Relaxed crystal structures

SrNiO3 (I4/mcm), relaxed in r2SCAN:
{"group": "I4/mcm", "cell": {"a": 5.329, "c": 7.728}, "sites": [["Sr", "4b", 0, 0.5, 0.25], ["Ni", "4c", 0, 0, 0], ["O", "4a", 0, 0, 0.25], ["O", "8h", 0.2187, 0.7187, 0]]}

SrNiO3 (I4/mcm), no spin, relaxed in r2SCAN:
{"group": "I4/mcm", "cell": {"a": 5.292, "c": 7.76}, "sites": [["Sr", "4b", 0, 0.5, 0.25], ["Ni", "4c", 0, 0, 0], ["O", "4a", 0, 0, 0.25], ["O", "8h", 0.2142, 0.7142, 0]]}

Sr2NiNbO6 (P4/m), relaxed in r2SCAN:
{"group": "P4/m", "cell": {"a": 5.493, "c": 4.004}, "sites": [["Sr", "2e", 0, 0.5, 0], ["Ni", "1b", 0, 0, 0.5], ["Nb", "1d", 0.5, 0.5, 0.5], ["O", "1a", 0, 0, 0], ["O", "1c", 0.5, 0.5, 0], ["O", "4k", 0.2395, 0.2601, 0.5]]}

Sr2NiNbO6 (I4/mmm), relaxed in r2SCAN:
{"group": "I4/mmm", "cell": {"a": 5.603, "c": 15.503}, "sites": [["Sr", "8g", 0, 0.5, 0.108], ["Ni", "2a", 0, 0, 0], ["Ni", "2b", 0, 0, 0.5], ["Nb", "4e", 0, 0, 0.25], ["O", "4e", 0, 0, 0.1226], ["O", "4e", 0, 0, 0.3731], ["O", "8f", 0.25, 0.25, 0.25], ["O", "8h", 0.243, 0.243, 0]]}

Sr2BiNiO6 (I4/m), relaxed in r2SCAN:
{"group": "I4/m", "cell": {"a": 7.81, "c": 8.489}, "sites": [["Sr", "8f", 0.25, 0.25, 0.25], ["Ni", "2a", 0, 0, 0], ["Ni", "2b", 0, 0, 0.5], ["Bi", "4c", 0, 0.5, 0], ["O", "4e", 0, 0, 0.2668], ["O", "4d", 0, 0.5, 0.25], ["O", "8h", 0.2437, 0.0526, 0], ["O", "8h", 0.2631, 0.4403, 0]]}

Sr2NiSbO6 (I4/m), relaxed in r2SCAN:
{"group": "I4/m", "cell": {"a": 7.909, "c": 7.849}, "sites": [["Sr", "8f", 0.25, 0.25, 0.25], ["Ni", "2a", 0, 0, 0], ["Ni", "2b", 0, 0, 0.5], ["Sb", "4c", 0, 0.5, 0], ["O", "4e", 0, 0, 0.259], ["O", "4d", 0, 0.5, 0.25], ["O", "8h", 0.2546, 0.028, 0], ["O", "8h", 0.2461, 0.4705, 0]]}

Sr2NiIrO6 (P4/m), relaxed in r2SCAN:
{"group": "P4/m", "cell": {"a": 5.509, "c": 3.935}, "sites": [["Sr", "2e", 0, 0.5, 0], ["Ni", "1b", 0, 0, 0.5], ["Ir", "1d", 0.5, 0.5, 0.5], ["O", "1a", 0, 0, 0], ["O", "1c", 0.5, 0.5, 0], ["O", "4k", 0.2186, 0.2914, 0.5]]}
